Relaxed point defects in AsCd2Br3Cs2 (P-4m2)

Each is one defect in a periodic cell, named by the atoms that it adds and removes. Nearby atoms may have rearranged, and its site needn't be the most stable one. Unless it was free, the lattice is the bulk crystal's, which may come from another functional.

One Br vacancy (As6Br17Cd12Cs12, charge +1), relaxed in r2SCAN+rVV10:
47
Lattice="4.4472 -8.8945 0 8.8945 8.8945 0 0 4.4472 14.1385" pbc="T T T"
As 4.438 -4.383 0.005
As 8.885 -4.388 0.023
As 4.45 -0.065 0.001
As 8.901 8.835 0.009
Cd 4.036 -6.67 0.948
Cd 4.853 2.219 0.951
Cd 8.896 2.232 1.174
Cd 4.441 -2.223 1.333
Cd 8.932 -2.18 1.269
Cd 8.859 6.635 1.27
Br 6.675 -2.306 3.097
Br 2.209 -2.134 3.099
Br 6.711 2.224 3.068
Br 11.076 2.23 3.069
Br 6.672 6.676 3.096
Cs 4.349 -4.401 5.031
Cs 4.545 -0.039 5.033
Cs 8.884 0.003 5.017
Cs 4.527 4.488 5.032
Cs 8.903 4.451 5.024
Cs 8.812 8.863 5.042
Br 2.226 2.228 6.779
Br 6.677 -2.237 7.107
Br 6.674 2.229 7.083
Br 11.116 2.229 7.079
Br 6.673 6.672 7.107
Br 11.109 6.694 7.098
Cs 4.439 -4.43 9.151
Cs 4.431 0.008 9.16
Cs 8.902 -0.008 9.155
Cs 4.464 4.453 9.165
Cs 8.89 4.457 9.182
Cs 8.898 8.876 9.184
Br 11.124 2.223 11.04
Br 2.217 2.273 11.026
Br 6.671 -2.219 11.101
Br 6.678 2.175 11.075
Br 6.656 6.661 11.133
Br 11.136 6.681 11.129
Cd 6.667 -0.045 12.926
Cd 2.217 0.098 12.887
Cd 6.678 4.351 12.894
Cd 11.123 4.381 12.895
Cd 2.225 4.502 12.915
Cd 6.658 8.962 12.899
As 8.898 4.445 14.124
As 8.89 8.909 14.116

One Br vacancy (As6Br17Cd12Cs12, charge -1), relaxed in r2SCAN+rVV10:
47
Lattice="4.4472 -8.8945 0 8.8945 8.8945 0 0 4.4472 14.1385" pbc="T T T"
As 8.884 0.016 0.016
As 8.903 4.445 0.009
As 4.459 -8.672 0.077
As 4.451 -4.611 0.138
As 4.435 0.175 0.145
As 4.435 4.224 0.103
Cd 8.866 -2.311 1.033
Cd 4.443 -2.219 0.958
Cd 8.924 6.77 1.035
Cd 8.898 2.232 1.294
Cd 5.262 -6.659 1.582
Cd 3.589 2.213 1.59
Br 6.69 -2.261 3.003
Br 2.195 -2.174 3.008
Br 6.674 6.68 2.98
Br 6.678 2.23 3.058
Br 11.119 2.227 3.06
Cs 4.489 -0.024 4.847
Cs 4.405 -4.412 4.853
Cs 8.894 -0.003 4.896
Cs 4.49 4.475 4.871
Cs 8.898 4.46 4.896
Cs 8.854 8.878 4.886
Br 2.228 2.23 6.827
Br 2.231 -2.212 7.045
Br 6.671 -2.228 7.026
Br 6.671 6.675 7.045
Br 6.663 2.226 7.081
Br 11.132 2.23 7.087
Cs 4.469 -0.004 9.138
Cs 4.431 4.455 9.136
Cs 8.899 8.911 9.147
Cs 4.466 -4.458 9.158
Cs 8.882 0.02 9.182
Cs 8.902 4.422 9.164
Br 6.677 -2.222 11.048
Br 6.683 6.673 11.027
Br 11.111 6.668 11.023
Br 2.251 2.194 11.052
Br 11.127 2.22 11.131
Br 6.64 2.265 11.115
Cd 2.265 -0.098 12.987
Cd 6.661 0.059 13.007
Cd 2.238 4.396 12.991
Cd 11.138 4.517 12.99
Cd 6.624 4.55 12.999
Cd 6.641 8.821 12.999

One Br vacancy (As6Br17Cd12Cs12, atomic moments summing to 0.4 μB), relaxed in r2SCAN+rVV10:
47
Lattice="4.4472 -8.8945 0 8.8945 8.8945 0 0 4.4472 14.1385" pbc="T T T"
As 8.906 0.059 0.049
As 8.889 4.401 0.04
As 4.444 -4.503 0.079
As 4.443 0.068 0.088
Cd 5.069 -6.715 1.208
Cd 4.434 -2.219 1.163
Cd 8.849 -2.213 1.16
Cd 3.75 2.265 1.216
Cd 8.936 6.669 1.165
Cd 8.904 2.233 1.38
Br 6.677 6.681 3.006
Br 6.674 -2.289 3.059
Br 2.207 -2.149 3.072
Br 6.677 2.24 3.074
Br 11.141 2.219 3.077
Cs 4.37 -4.417 4.947
Cs 4.525 -0.007 4.914
Cs 4.53 4.489 4.938
Cs 8.896 0.008 4.97
Cs 8.905 4.448 4.974
Cs 8.817 8.859 4.978
Br 2.23 2.231 6.79
Br 6.673 -2.228 7.046
Br 2.225 -2.213 7.076
Br 6.674 2.232 7.095
Br 11.128 2.225 7.123
Br 6.669 6.677 7.081
Cs 4.472 -0.024 9.096
Cs 4.425 4.477 9.097
Cs 4.463 -4.468 9.167
Cs 8.879 0.034 9.193
Cs 8.911 4.443 9.177
Cs 8.884 8.888 9.17
Br 2.28 2.144 11.006
Br 6.672 -2.221 11.081
Br 6.607 2.323 11.075
Br 6.65 6.68 11.062
Br 11.143 6.659 11.059
Br 11.124 2.218 11.158
Cd 2.302 4.311 12.848
Cd 6.603 0.146 12.869
Cd 2.222 -0.127 12.968
Cd 11.139 4.499 12.994
Cd 6.673 4.581 12.988
Cd 6.645 8.83 13.005
As 8.815 -0.017 14.134
As 0.083 4.455 14.105
